Relaxed structures: Pnma Fe3C(010) on I4/mmm TiH2(112)

3 cells of Fe3C(010) on 5 of TiH2(112), with [001] along [1-10]; the film is strained by −0.5% and −0.9% in the plane and +0.8% along its normal. The learned potential PET-MAD placed the film on the substrate, for up to three pairs of terminations. DFT then relaxed up to 6 Å on each side of the interface, with the rest of the substrate held and the rest of the film rigid, and the same atoms of each slab alone.

The interface (24 C, 72 Fe, 70 H and 35 Ti atoms), relaxed in r2SCAN+rVV10:
201
Lattice="0 4.5169 0 -15.3648 0 0 0 0 35.84" pbc="T T F"
H -13.303 1.082 6.631
H -10.231 1.082 6.631
H -7.158 1.082 6.631
H -4.085 1.082 6.631
H -1.012 1.082 6.631
H -13.301 3.429 6.632
H -10.228 3.429 6.632
H -7.155 3.429 6.632
H -4.082 3.429 6.632
H -1.009 3.429 6.632
Ti -14.834 4.515 7.045
Ti -11.761 4.515 7.045
Ti -8.688 4.515 7.045
Ti -5.615 4.515 7.045
Ti -2.542 4.515 7.045
Ti -13.324 2.256 8.189
Ti -10.251 2.256 8.189
Ti -7.178 2.256 8.189
Ti -4.105 2.256 8.189
Ti -1.032 2.256 8.189
H -14.86 1.2 8.344
H -11.787 1.2 8.344
H -8.714 1.2 8.344
H -5.641 1.2 8.344
H -2.568 1.2 8.344
H -14.86 3.314 8.344
H -11.787 3.314 8.344
H -8.714 3.314 8.344
H -5.641 3.314 8.344
H -2.568 3.314 8.344
H -13.37 1.142 9.771
H -10.297 1.142 9.771
H -7.224 1.142 9.771
H -4.151 1.142 9.771
H -1.078 1.142 9.771
H -13.371 3.369 9.77
H -10.298 3.369 9.77
H -7.225 3.369 9.77
H -4.152 3.369 9.77
H -1.079 3.369 9.77
Ti -14.905 4.516 9.797
Ti -11.832 4.516 9.797
Ti -8.759 4.516 9.797
Ti -5.686 4.516 9.797
Ti -2.613 4.516 9.797
H -14.995 1.129 11.297
H -11.922 1.129 11.297
H -8.849 1.129 11.297
H -5.776 1.129 11.297
H -2.703 1.129 11.297
Ti -13.458 2.258 11.297
Ti -10.385 2.258 11.297
Ti -7.312 2.258 11.297
Ti -4.239 2.258 11.297
Ti -1.167 2.258 11.297
H -14.995 3.388 11.297
H -11.922 3.388 11.297
H -8.849 3.388 11.297
H -5.776 3.388 11.297
H -2.703 3.388 11.297
Ti -15.053 0 12.822
Ti -11.977 0.002 12.809
Ti -8.897 0.001 12.812
H -13.507 1.136 12.844
H -10.43 1.13 12.833
H -7.352 1.125 12.834
H -13.506 3.383 12.844
H -10.431 3.389 12.83
H -7.353 3.388 12.834
Ti -5.815 4.511 12.816
Ti -2.739 4.51 12.833
H -4.27 1.127 12.851
H -1.209 1.147 12.874
H -4.273 3.373 12.857
H -1.205 3.36 12.876
H -15.048 1.117 14.378
H -11.977 1.126 14.361
H -8.924 1.133 14.357
H -5.85 1.122 14.353
H -2.755 1.094 14.414
Ti -4.301 2.236 14.434
Ti -13.524 2.261 14.413
Ti -10.456 2.263 14.381
Ti -7.387 2.258 14.385
H -15.047 3.399 14.377
H -11.981 3.391 14.359
H -8.919 3.393 14.364
H -5.846 3.38 14.354
H -2.762 3.364 14.384
Ti -1.223 2.247 14.492
Ti -14.947 0.004 15.935
Ti -11.953 0.001 15.917
Ti -8.983 0.007 15.922
Ti -5.936 0.011 15.915
H -13.425 1.141 15.906
H -7.464 1.135 15.882
H -4.371 1.1 15.938
H -10.449 1.176 15.924
H -13.427 3.364 15.935
H -10.45 3.37 15.894
H -7.459 3.397 15.872
H -4.418 3.381 15.918
H -1.148 3.363 16.037
Ti -2.798 4.435 15.965
H -1.214 1.148 16.13
Fe -5.021 2.249 17.194
Fe -0.182 2.252 17.179
Fe -13.031 2.212 17.282
Fe -10.312 2.325 17.343
Fe -7.563 2.278 17.268
Fe -2.586 2.134 17.407
Fe -1.048 0.177 18.328
Fe -11.279 0.258 18.324
Fe -13.884 4.308 18.311
Fe -3.631 4.316 18.332
Fe -6.12 0.221 18.388
Fe -8.666 4.292 18.369
Fe -14.433 1.934 19.438
Fe -9.251 1.916 19.446
Fe -11.834 2.627 19.429
Fe -4.169 1.951 19.476
Fe -6.703 2.608 19.453
Fe -1.581 2.631 19.51
C -12.712 0.904 19.603
C -2.486 0.903 19.595
C -10.129 3.642 19.592
C -7.572 0.895 19.659
C -15.26 3.683 19.677
C -5.041 3.66 19.715
Fe -11.123 0.417 20.77
Fe -6.012 0.434 20.811
Fe -0.895 0.445 20.778
Fe -13.679 4.148 20.777
Fe -8.571 4.129 20.795
Fe -3.443 4.145 20.788
Fe -12.937 1.899 21.567
Fe -7.82 1.898 21.586
Fe -2.707 1.887 21.589
Fe -10.385 2.667 21.567
Fe -5.255 2.677 21.602
Fe -0.123 2.68 21.593
Fe -14.79 0.418 22.815
Fe -9.668 0.418 22.815
Fe -4.546 0.418 22.815
C -11.392 1.437 22.815
C -6.27 1.437 22.815
C -1.148 1.437 22.815
C -13.952 3.131 22.815
C -8.831 3.131 22.815
C -3.709 3.131 22.815
Fe -12.229 4.149 22.815
Fe -7.107 4.149 22.815
Fe -1.986 4.149 22.815
Fe -12.93 1.889 24.055
Fe -7.808 1.889 24.055
Fe -2.687 1.889 24.055
Fe -10.369 2.679 24.055
Fe -5.247 2.679 24.055
Fe -0.126 2.679 24.055
Fe -11.136 0.421 24.86
Fe -6.014 0.421 24.86
Fe -0.892 0.421 24.86
Fe -13.696 4.147 24.86
Fe -8.575 4.147 24.86
Fe -3.453 4.147 24.86
C -12.674 0.873 26.099
C -7.552 0.873 26.099
C -2.431 0.873 26.099
Fe -14.397 1.891 26.099
Fe -9.276 1.891 26.099
Fe -4.154 1.891 26.099
Fe -11.837 2.677 26.099
Fe -6.715 2.677 26.099
Fe -1.593 2.677 26.099
C -15.235 3.695 26.099
C -10.113 3.695 26.099
C -4.991 3.695 26.099
Fe -11.136 0.421 27.339
Fe -6.014 0.421 27.339
Fe -0.892 0.421 27.339
Fe -13.696 4.147 27.339
Fe -8.575 4.147 27.339
Fe -3.453 4.147 27.339
Fe -12.93 1.889 28.145
Fe -7.808 1.889 28.145
Fe -2.687 1.889 28.145
Fe -10.369 2.679 28.145
Fe -5.247 2.679 28.145
Fe -0.126 2.679 28.145
Fe -14.79 0.418 29.384
Fe -9.668 0.418 29.384
Fe -4.546 0.418 29.384
C -11.392 1.437 29.384
C -6.27 1.437 29.384
C -1.148 1.437 29.384
C -13.952 3.131 29.384
C -8.831 3.131 29.384
C -3.709 3.131 29.384
Fe -12.229 4.149 29.384
Fe -7.107 4.149 29.384
Fe -1.986 4.149 29.384

The strained slab of Pnma Fe3C(010) alone (24 C and 72 Fe atoms), relaxed in r2SCAN+rVV10:
96
Lattice="0 4.5169 0 -15.3648 0 0 0 0 25.6" pbc="T T F"
Fe -12.999 1.758 6.879
Fe -7.877 1.758 6.879
Fe -2.755 1.758 6.879
Fe -10.44 2.707 6.879
Fe -5.319 2.707 6.879
Fe -0.197 2.707 6.879
Fe -11.095 0.372 7.704
Fe -5.973 0.372 7.704
Fe -0.851 0.372 7.704
Fe -13.656 4.093 7.704
Fe -8.535 4.093 7.704
Fe -3.413 4.093 7.704
Fe -14.402 1.847 8.852
Fe -9.28 1.847 8.852
Fe -4.158 1.847 8.852
Fe -11.841 2.619 8.853
Fe -6.719 2.619 8.853
Fe -1.598 2.619 8.853
C -12.673 0.84 8.97
C -7.551 0.84 8.97
C -2.43 0.84 8.97
C -15.234 3.626 8.97
C -10.112 3.626 8.97
C -4.991 3.626 8.97
Fe -11.139 0.368 10.136
Fe -6.017 0.368 10.136
Fe -0.896 0.368 10.136
Fe -13.7 4.098 10.136
Fe -8.578 4.098 10.136
Fe -3.457 4.098 10.136
Fe -12.923 1.848 10.95
Fe -7.802 1.848 10.95
Fe -2.68 1.848 10.95
Fe -10.362 2.618 10.95
Fe -5.241 2.618 10.95
Fe -0.119 2.618 10.95
Fe -14.782 0.367 12.18
Fe -9.66 0.367 12.18
Fe -4.539 0.367 12.18
C -11.384 1.385 12.18
C -6.262 1.385 12.18
C -1.141 1.385 12.18
C -13.945 3.08 12.18
C -8.823 3.08 12.18
C -3.702 3.08 12.18
Fe -12.221 4.098 12.18
Fe -7.1 4.098 12.18
Fe -1.978 4.098 12.18
Fe -12.922 1.838 13.42
Fe -7.801 1.838 13.42
Fe -2.679 1.838 13.42
Fe -10.361 2.628 13.42
Fe -5.24 2.628 13.42
Fe -0.118 2.628 13.42
Fe -11.128 0.369 14.225
Fe -6.006 0.369 14.225
Fe -0.885 0.369 14.225
Fe -13.689 4.096 14.225
Fe -8.567 4.096 14.225
Fe -3.446 4.096 14.225
C -12.666 0.822 15.465
C -7.545 0.822 15.465
C -2.423 0.822 15.465
Fe -14.39 1.84 15.465
Fe -9.268 1.84 15.465
Fe -4.146 1.84 15.465
Fe -11.829 2.625 15.465
Fe -6.707 2.625 15.465
Fe -1.586 2.625 15.465
C -15.227 3.644 15.465
C -10.105 3.644 15.465
C -4.984 3.644 15.465
Fe -11.128 0.369 16.704
Fe -6.006 0.369 16.704
Fe -0.885 0.369 16.704
Fe -13.689 4.096 16.704
Fe -8.567 4.096 16.704
Fe -3.446 4.096 16.704
Fe -12.922 1.838 17.51
Fe -7.801 1.838 17.51
Fe -2.679 1.838 17.51
Fe -10.361 2.628 17.51
Fe -5.24 2.628 17.51
Fe -0.118 2.628 17.51
Fe -14.782 0.367 18.749
Fe -9.66 0.367 18.749
Fe -4.539 0.367 18.749
C -11.384 1.385 18.749
C -6.262 1.385 18.749
C -1.141 1.385 18.749
C -13.945 3.08 18.749
C -8.823 3.08 18.749
C -3.702 3.08 18.749
Fe -12.221 4.098 18.749
Fe -7.1 4.098 18.749
Fe -1.978 4.098 18.749

The interface (24 C, 72 Fe, 70 H and 35 Ti atoms), relaxed in r2SCAN+rVV10:
201
Lattice="0 4.5169 0 -15.3648 0 0 0 0 35.84" pbc="T T F"
H -13.303 1.082 6.502
H -10.231 1.082 6.502
H -7.158 1.082 6.502
H -4.085 1.082 6.502
H -1.012 1.082 6.502
H -13.301 3.429 6.504
H -10.228 3.429 6.504
H -7.155 3.429 6.504
H -4.082 3.429 6.504
H -1.009 3.429 6.504
Ti -14.834 4.515 6.917
Ti -11.761 4.515 6.917
Ti -8.688 4.515 6.917
Ti -5.615 4.515 6.917
Ti -2.542 4.515 6.917
Ti -13.324 2.256 8.06
Ti -10.251 2.256 8.06
Ti -7.178 2.256 8.06
Ti -4.105 2.256 8.06
Ti -1.032 2.256 8.06
H -14.86 1.2 8.216
H -11.787 1.2 8.216
H -8.714 1.2 8.216
H -5.641 1.2 8.216
H -2.568 1.2 8.216
H -14.86 3.314 8.216
H -11.787 3.314 8.216
H -8.714 3.314 8.216
H -5.641 3.314 8.216
H -2.568 3.314 8.216
H -13.37 1.142 9.642
H -10.297 1.142 9.642
H -7.224 1.142 9.642
H -4.151 1.142 9.642
H -1.078 1.142 9.642
H -13.371 3.369 9.642
H -10.298 3.369 9.642
H -7.225 3.369 9.642
H -4.152 3.369 9.642
H -1.079 3.369 9.642
Ti -14.905 4.516 9.668
Ti -11.832 4.516 9.668
Ti -8.759 4.516 9.668
Ti -5.686 4.516 9.668
Ti -2.613 4.516 9.668
H -14.995 1.129 11.168
H -11.922 1.129 11.168
H -8.849 1.129 11.168
H -5.776 1.129 11.168
H -2.703 1.129 11.168
Ti -13.458 2.258 11.168
Ti -10.385 2.258 11.168
Ti -7.312 2.258 11.168
Ti -4.239 2.258 11.168
Ti -1.167 2.258 11.168
H -14.995 3.388 11.168
H -11.922 3.388 11.168
H -8.849 3.388 11.168
H -5.776 3.388 11.168
H -2.703 3.388 11.168
Ti -15.043 0.006 12.684
Ti -11.948 0.005 12.681
Ti -8.873 0 12.698
Ti -2.756 0.003 12.694
H -13.486 1.116 12.689
H -10.406 1.132 12.71
H -7.336 1.129 12.729
H -4.287 1.134 12.731
H -1.206 1.137 12.713
H -13.488 3.403 12.69
H -10.405 3.401 12.701
H -7.349 3.356 12.74
H -4.273 3.36 12.739
H -1.206 3.397 12.703
Ti -5.819 4.495 12.7
H -15.011 1.139 14.216
H -11.955 1.108 14.237
H -2.745 1.158 14.219
Ti -13.481 2.256 14.21
Ti -10.418 2.285 14.246
H -5.832 3.315 14.213
H -15.016 3.402 14.229
H -11.948 3.403 14.225
H -2.741 3.397 14.23
H -5.834 1.046 14.274
H -8.903 1.119 14.257
Ti -7.37 2.215 14.33
Ti -4.3 2.224 14.349
Ti -1.201 2.285 14.268
H -8.907 3.436 14.267
H -13.442 3.419 15.649
H -10.513 1.112 15.662
H -1.063 1.082 15.678
H -13.447 1.18 15.746
H -7.534 3.44 15.718
Ti -2.636 0.072 15.764
H -10.47 3.352 15.801
H -4.171 3.441 15.78
H -1.111 3.393 15.771
Ti -5.899 4.322 15.8
Ti -14.912 4.516 15.8
Ti -11.953 4.492 15.84
Ti -8.996 0.096 15.892
H -4.363 1.168 15.919
H -7.345 1.196 16.005
Fe -0.812 2.047 17.039
Fe -10.794 2.057 17.019
Fe -13.498 2.458 17.017
Fe -8.12 2.495 17.018
Fe -5.683 1.879 17.096
Fe -3.362 2.51 17.073
Fe -7.615 0.287 18.167
Fe -12.89 0.351 18.177
Fe -2.543 0.351 18.22
C -9.309 1.336 18.156
C -14.607 1.373 18.213
C -11.988 3.144 18.159
Fe -5.066 4.125 18.194
Fe -0.051 4.133 18.203
Fe -10.282 4.172 18.182
C -6.747 3.092 18.4
C -1.76 3.128 18.393
C -4.232 1.323 18.492
Fe -10.976 1.86 19.403
Fe -13.537 2.62 19.429
Fe -8.415 2.622 19.432
Fe -5.835 1.799 19.531
Fe -0.711 1.845 19.479
Fe -3.266 2.654 19.537
Fe -11.714 4.097 20.25
Fe -14.276 0.363 20.282
Fe -9.158 0.362 20.256
Fe -4.038 0.354 20.337
Fe -6.611 4.095 20.299
Fe -1.469 4.107 20.323
C -10.691 0.803 21.499
C -5.587 0.824 21.531
C -0.44 0.826 21.535
Fe -12.41 1.841 21.488
Fe -7.319 1.843 21.517
Fe -2.174 1.828 21.527
Fe -14.967 2.623 21.508
Fe -9.863 2.612 21.493
Fe -4.75 2.627 21.542
C -13.243 3.646 21.51
C -8.146 3.645 21.513
C -3.011 3.627 21.545
Fe -14.274 0.364 22.755
Fe -9.152 0.364 22.755
Fe -4.031 0.364 22.755
Fe -11.713 4.091 22.755
Fe -6.592 4.091 22.755
Fe -1.47 4.091 22.755
Fe -10.947 1.833 23.561
Fe -5.825 1.833 23.561
Fe -0.703 1.833 23.561
Fe -13.507 2.623 23.561
Fe -8.386 2.623 23.561
Fe -3.264 2.623 23.561
Fe -12.806 0.362 24.8
Fe -7.685 0.362 24.8
Fe -2.563 0.362 24.8
C -14.53 1.38 24.8
C -9.408 1.38 24.8
C -4.287 1.38 24.8
C -11.969 3.075 24.8
C -6.848 3.075 24.8
C -1.726 3.075 24.8
Fe -10.246 4.093 24.8
Fe -5.124 4.093 24.8
Fe -0.002 4.093 24.8
Fe -10.947 1.833 26.04
Fe -5.825 1.833 26.04
Fe -0.703 1.833 26.04
Fe -13.507 2.623 26.04
Fe -8.386 2.623 26.04
Fe -3.264 2.623 26.04
Fe -14.274 0.364 26.845
Fe -9.152 0.364 26.845
Fe -4.031 0.364 26.845
Fe -11.713 4.091 26.845
Fe -6.592 4.091 26.845
Fe -1.47 4.091 26.845
C -10.691 0.817 28.085
C -5.569 0.817 28.085
C -0.447 0.817 28.085
Fe -12.414 1.835 28.085
Fe -7.293 1.835 28.085
Fe -2.171 1.835 28.085
Fe -14.975 2.62 28.085
Fe -9.853 2.62 28.085
Fe -4.732 2.62 28.085
C -13.251 3.639 28.085
C -8.13 3.639 28.085
C -3.008 3.639 28.085
Fe -14.274 0.364 29.324
Fe -9.152 0.364 29.324
Fe -4.031 0.364 29.324
Fe -11.713 4.091 29.324
Fe -6.592 4.091 29.324
Fe -1.47 4.091 29.324

The strained slab of Pnma Fe3C(010) alone (24 C and 72 Fe atoms), relaxed in r2SCAN+rVV10:
96
Lattice="0 4.5169 0 -15.3648 0 0 0 0 25.6" pbc="T T F"
Fe -10.905 1.794 6.786
Fe -5.783 1.794 6.786
Fe -0.662 1.794 6.786
Fe -13.466 2.683 6.785
Fe -8.344 2.683 6.785
Fe -3.222 2.683 6.785
Fe -12.773 0.379 7.789
Fe -7.651 0.379 7.789
Fe -2.53 0.379 7.789
Fe -15.333 4.096 7.789
Fe -10.211 4.096 7.789
Fe -5.09 4.096 7.789
C -14.475 1.335 7.924
C -9.354 1.335 7.924
C -4.232 1.335 7.924
C -11.914 3.141 7.924
C -6.792 3.141 7.924
C -1.671 3.141 7.924
Fe -13.509 2.654 9.15
Fe -8.387 2.654 9.15
Fe -3.266 2.654 9.15
Fe -10.948 1.822 9.15
Fe -5.826 1.822 9.15
Fe -0.705 1.822 9.15
Fe -14.248 0.372 9.92
Fe -9.127 0.372 9.92
Fe -4.005 0.372 9.92
Fe -11.688 4.104 9.92
Fe -6.566 4.104 9.92
Fe -1.445 4.104 9.92
C -10.661 0.819 11.165
C -5.539 0.819 11.165
C -0.417 0.819 11.165
Fe -12.39 1.843 11.175
Fe -7.268 1.843 11.175
Fe -2.147 1.843 11.175
Fe -14.951 2.633 11.175
Fe -9.829 2.633 11.175
Fe -4.707 2.633 11.175
C -13.221 3.656 11.165
C -8.1 3.656 11.165
C -2.978 3.656 11.165
Fe -14.246 0.375 12.397
Fe -9.125 0.375 12.397
Fe -4.003 0.375 12.397
Fe -11.686 4.101 12.397
Fe -6.564 4.101 12.397
Fe -1.443 4.101 12.397
Fe -10.919 1.843 13.203
Fe -5.798 1.843 13.203
Fe -0.676 1.843 13.203
Fe -13.48 2.633 13.203
Fe -8.358 2.633 13.203
Fe -3.237 2.633 13.203
Fe -12.779 0.372 14.442
Fe -7.657 0.372 14.442
Fe -2.536 0.372 14.442
C -14.503 1.391 14.442
C -9.381 1.391 14.442
C -4.259 1.391 14.442
C -11.942 3.085 14.442
C -6.82 3.085 14.442
C -1.698 3.085 14.442
Fe -15.34 4.104 14.442
Fe -10.218 4.104 14.442
Fe -5.097 4.104 14.442
Fe -10.919 1.843 15.682
Fe -5.798 1.843 15.682
Fe -0.676 1.843 15.682
Fe -13.48 2.633 15.682
Fe -8.358 2.633 15.682
Fe -3.237 2.633 15.682
Fe -14.246 0.375 16.487
Fe -9.125 0.375 16.487
Fe -4.003 0.375 16.487
Fe -11.686 4.101 16.487
Fe -6.564 4.101 16.487
Fe -1.443 4.101 16.487
C -10.663 0.827 17.727
C -5.542 0.827 17.727
C -0.42 0.827 17.727
Fe -12.387 1.845 17.727
Fe -7.265 1.845 17.727
Fe -2.144 1.845 17.727
Fe -14.948 2.631 17.727
Fe -9.826 2.631 17.727
Fe -4.704 2.631 17.727
C -13.224 3.649 17.727
C -8.102 3.649 17.727
C -2.981 3.649 17.727
Fe -14.246 0.375 18.966
Fe -9.125 0.375 18.966
Fe -4.003 0.375 18.966
Fe -11.686 4.101 18.966
Fe -6.564 4.101 18.966
Fe -1.443 4.101 18.966

The interface (24 C, 72 Fe, 70 H and 35 Ti atoms), relaxed in r2SCAN+rVV10:
201
Lattice="0 4.5169 0 -15.3648 0 0 0 0 35.84" pbc="T T F"
H -13.303 1.082 6.504
H -10.231 1.082 6.504
H -7.158 1.082 6.504
H -4.085 1.082 6.504
H -1.012 1.082 6.504
H -13.301 3.429 6.505
H -10.228 3.429 6.505
H -7.155 3.429 6.505
H -4.082 3.429 6.505
H -1.009 3.429 6.505
Ti -14.834 4.515 6.918
Ti -11.761 4.515 6.918
Ti -8.688 4.515 6.918
Ti -5.615 4.515 6.918
Ti -2.542 4.515 6.918
Ti -13.324 2.256 8.062
Ti -10.251 2.256 8.062
Ti -7.178 2.256 8.062
Ti -4.105 2.256 8.062
Ti -1.032 2.256 8.062
H -14.86 1.2 8.218
H -11.787 1.2 8.218
H -8.714 1.2 8.218
H -5.641 1.2 8.218
H -2.568 1.2 8.218
H -14.86 3.314 8.217
H -11.787 3.314 8.217
H -8.714 3.314 8.217
H -5.641 3.314 8.217
H -2.568 3.314 8.217
H -13.37 1.142 9.644
H -10.297 1.142 9.644
H -7.224 1.142 9.644
H -4.151 1.142 9.644
H -1.078 1.142 9.644
H -13.371 3.369 9.643
H -10.298 3.369 9.643
H -7.225 3.369 9.643
H -4.152 3.369 9.643
H -1.079 3.369 9.643
Ti -14.905 4.516 9.67
Ti -11.832 4.516 9.67
Ti -8.759 4.516 9.67
Ti -5.686 4.516 9.67
Ti -2.613 4.516 9.67
H -14.995 1.129 11.17
H -11.922 1.129 11.17
H -8.849 1.129 11.17
H -5.776 1.129 11.17
H -2.703 1.129 11.17
Ti -13.458 2.258 11.17
Ti -10.385 2.258 11.17
Ti -7.312 2.258 11.17
Ti -4.239 2.258 11.17
Ti -1.167 2.258 11.17
H -14.995 3.388 11.17
H -11.922 3.388 11.17
H -8.849 3.388 11.17
H -5.776 3.388 11.17
H -2.703 3.388 11.17
Ti -8.944 0.002 12.68
H -10.482 1.117 12.692
H -7.391 1.111 12.688
H -4.314 1.124 12.706
H -1.227 1.102 12.741
H -10.479 3.41 12.684
H -7.392 3.399 12.687
H -4.315 3.39 12.716
Ti -15.063 4.469 12.732
Ti -12.043 4.512 12.695
Ti -5.855 4.516 12.689
Ti -2.783 4.505 12.699
H -13.552 1.139 12.754
H -13.545 3.335 12.768
H -1.244 3.344 12.773
H -8.993 1.125 14.208
H -5.928 1.112 14.24
Ti -7.477 2.248 14.2
Ti -10.523 2.273 14.196
H -12.061 3.412 14.175
H -8.988 3.399 14.227
H -5.942 3.381 14.218
H -15.113 1.038 14.326
H -12.058 1.102 14.266
H -2.914 1.135 14.271
Ti -1.32 2.167 14.347
Ti -4.411 2.263 14.255
H -15.14 3.328 14.329
H -2.838 3.393 14.282
Ti -13.621 2.186 14.386
H -1.388 0.512 15.098
H -10.441 1.111 15.651
H -7.549 1.158 15.709
H -12.408 2.771 15.671
H -10.509 3.364 15.73
H -7.472 3.377 15.697
H -4.524 3.414 15.682
Ti -6.046 0.028 15.837
H -4.489 1.089 15.76
Ti -2.939 0.036 15.935
Ti -11.995 0.078 15.909
H -1.536 3.22 15.887
Ti -9.009 4.437 15.857
H -13.761 1.147 16.043
Ti -15.32 4.276 15.997
Fe -10.153 2.065 17.057
Fe -4.737 2.05 17.136
Fe -7.442 2.377 17.084
Fe -12.805 2.485 17.183
Fe -15.131 1.872 17.288
Fe -2.196 2.471 17.289
C -1.363 0.704 17.456
C -11.663 1.037 17.714
C -6.285 0.978 17.697
C -8.96 3.426 17.681
C -14.252 3.532 17.753
C -3.754 3.554 17.755
Fe -7.954 0.312 18.491
Fe -10.583 4.163 18.458
Fe -13.214 0.364 18.61
Fe -5.421 4.075 18.575
Fe -2.894 0.403 18.656
Fe -0.411 4.104 18.691
Fe -11.419 1.923 19.428
Fe -6.267 1.875 19.422
Fe -8.856 2.537 19.402
Fe -1.147 1.859 19.483
Fe -13.981 2.595 19.515
Fe -3.707 2.581 19.479
Fe -9.554 0.329 20.591
Fe -12.095 4.095 20.604
Fe -7.002 4.079 20.617
Fe -4.447 0.346 20.662
Fe -14.671 0.363 20.686
C -12.936 1.368 20.708
C -7.816 1.358 20.684
C -2.697 1.352 20.69
C -10.371 3.058 20.732
C -5.254 3.06 20.698
C -0.138 3.079 20.726
Fe -1.88 4.07 20.69
Fe -11.398 1.799 21.903
Fe -6.285 1.811 21.892
Fe -1.153 1.804 21.927
Fe -13.95 2.613 21.93
Fe -8.836 2.596 21.89
Fe -3.72 2.596 21.919
Fe -13.19 0.336 22.719
Fe -8.068 0.336 22.719
Fe -2.946 0.336 22.719
Fe -10.629 4.062 22.719
Fe -5.507 4.062 22.719
Fe -0.386 4.062 22.719
C -11.651 0.788 23.958
C -6.53 0.788 23.958
C -1.408 0.788 23.958
Fe -15.049 1.806 23.958
Fe -9.928 1.806 23.958
Fe -4.806 1.806 23.958
Fe -12.489 2.592 23.958
Fe -7.367 2.592 23.958
Fe -2.245 2.592 23.958
C -14.212 3.61 23.958
C -9.091 3.61 23.958
C -3.969 3.61 23.958
Fe -13.19 0.336 25.198
Fe -8.068 0.336 25.198
Fe -2.946 0.336 25.198
Fe -10.629 4.062 25.198
Fe -5.507 4.062 25.198
Fe -0.386 4.062 25.198
Fe -11.395 1.804 26.003
Fe -6.274 1.804 26.003
Fe -1.152 1.804 26.003
Fe -13.956 2.594 26.003
Fe -8.835 2.594 26.003
Fe -3.713 2.594 26.003
Fe -14.657 0.333 27.242
Fe -9.536 0.333 27.242
Fe -4.414 0.333 27.242
C -12.934 1.352 27.242
C -7.812 1.352 27.242
C -2.69 1.352 27.242
C -10.373 3.046 27.242
C -5.251 3.046 27.242
C -0.13 3.046 27.242
Fe -12.096 4.064 27.242
Fe -6.975 4.064 27.242
Fe -1.853 4.064 27.242
Fe -11.395 1.804 28.482
Fe -6.274 1.804 28.482
Fe -1.152 1.804 28.482
Fe -13.956 2.594 28.482
Fe -8.835 2.594 28.482
Fe -3.713 2.594 28.482
Fe -13.19 0.336 29.288
Fe -8.068 0.336 29.288
Fe -2.946 0.336 29.288
Fe -10.629 4.062 29.288
Fe -5.507 4.062 29.288
Fe -0.386 4.062 29.288

The strained slab of Pnma Fe3C(010) alone (24 C and 72 Fe atoms), relaxed in r2SCAN+rVV10:
96
Lattice="0 4.5169 0 -15.3648 0 0 0 0 25.6" pbc="T T F"
Fe -15.102 1.715 6.915
Fe -9.98 1.715 6.915
Fe -4.859 1.715 6.915
Fe -12.541 2.599 6.915
Fe -7.419 2.599 6.915
Fe -2.297 2.599 6.915
C -11.706 0.895 7.101
C -6.584 0.895 7.101
C -1.462 0.895 7.101
C -14.266 3.419 7.101
C -9.145 3.419 7.101
C -4.023 3.419 7.101
Fe -13.289 0.294 7.934
Fe -8.167 0.294 7.934
Fe -3.045 0.294 7.934
Fe -10.727 4.02 7.934
Fe -5.606 4.02 7.934
Fe -0.484 4.02 7.934
Fe -11.528 1.8 8.958
Fe -6.406 1.8 8.958
Fe -1.284 1.8 8.958
Fe -14.088 2.514 8.958
Fe -8.967 2.514 8.958
Fe -3.845 2.514 8.958
Fe -14.769 0.279 10.064
Fe -9.648 0.279 10.064
Fe -4.526 0.279 10.064
Fe -12.208 4.035 10.064
Fe -7.087 4.035 10.064
Fe -1.965 4.035 10.064
C -13.038 1.313 10.199
C -7.916 1.313 10.199
C -2.795 1.313 10.199
C -10.477 3.001 10.199
C -5.355 3.001 10.199
C -0.234 3.001 10.199
Fe -11.492 1.756 11.399
Fe -6.37 1.756 11.399
Fe -1.248 1.756 11.399
Fe -14.053 2.558 11.4
Fe -8.931 2.558 11.4
Fe -3.809 2.558 11.4
Fe -13.28 0.294 12.18
Fe -8.159 0.294 12.18
Fe -3.037 0.294 12.18
Fe -10.719 4.02 12.18
Fe -5.598 4.02 12.18
Fe -0.476 4.02 12.18
C -11.742 0.746 13.42
C -6.62 0.746 13.42
C -1.499 0.746 13.42
Fe -15.14 1.764 13.42
Fe -10.018 1.764 13.42
Fe -4.897 1.764 13.42
Fe -12.579 2.55 13.42
Fe -7.458 2.55 13.42
Fe -2.336 2.55 13.42
C -14.303 3.568 13.42
C -9.181 3.568 13.42
C -4.06 3.568 13.42
Fe -13.28 0.294 14.659
Fe -8.159 0.294 14.659
Fe -3.037 0.294 14.659
Fe -10.719 4.02 14.659
Fe -5.598 4.02 14.659
Fe -0.476 4.02 14.659
Fe -11.486 1.762 15.465
Fe -6.364 1.762 15.465
Fe -1.243 1.762 15.465
Fe -14.047 2.552 15.465
Fe -8.925 2.552 15.465
Fe -3.804 2.552 15.465
Fe -14.748 0.291 16.704
Fe -9.626 0.291 16.704
Fe -4.505 0.291 16.704
C -13.024 1.31 16.704
C -7.903 1.31 16.704
C -2.781 1.31 16.704
C -10.463 3.004 16.704
C -5.342 3.004 16.704
C -0.22 3.004 16.704
Fe -12.187 4.023 16.704
Fe -7.065 4.023 16.704
Fe -1.944 4.023 16.704
Fe -11.486 1.762 17.944
Fe -6.364 1.762 17.944
Fe -1.243 1.762 17.944
Fe -14.047 2.552 17.944
Fe -8.925 2.552 17.944
Fe -3.804 2.552 17.944
Fe -13.28 0.294 18.749
Fe -8.159 0.294 18.749
Fe -3.037 0.294 18.749
Fe -10.719 4.02 18.749
Fe -5.598 4.02 18.749
Fe -0.476 4.02 18.749
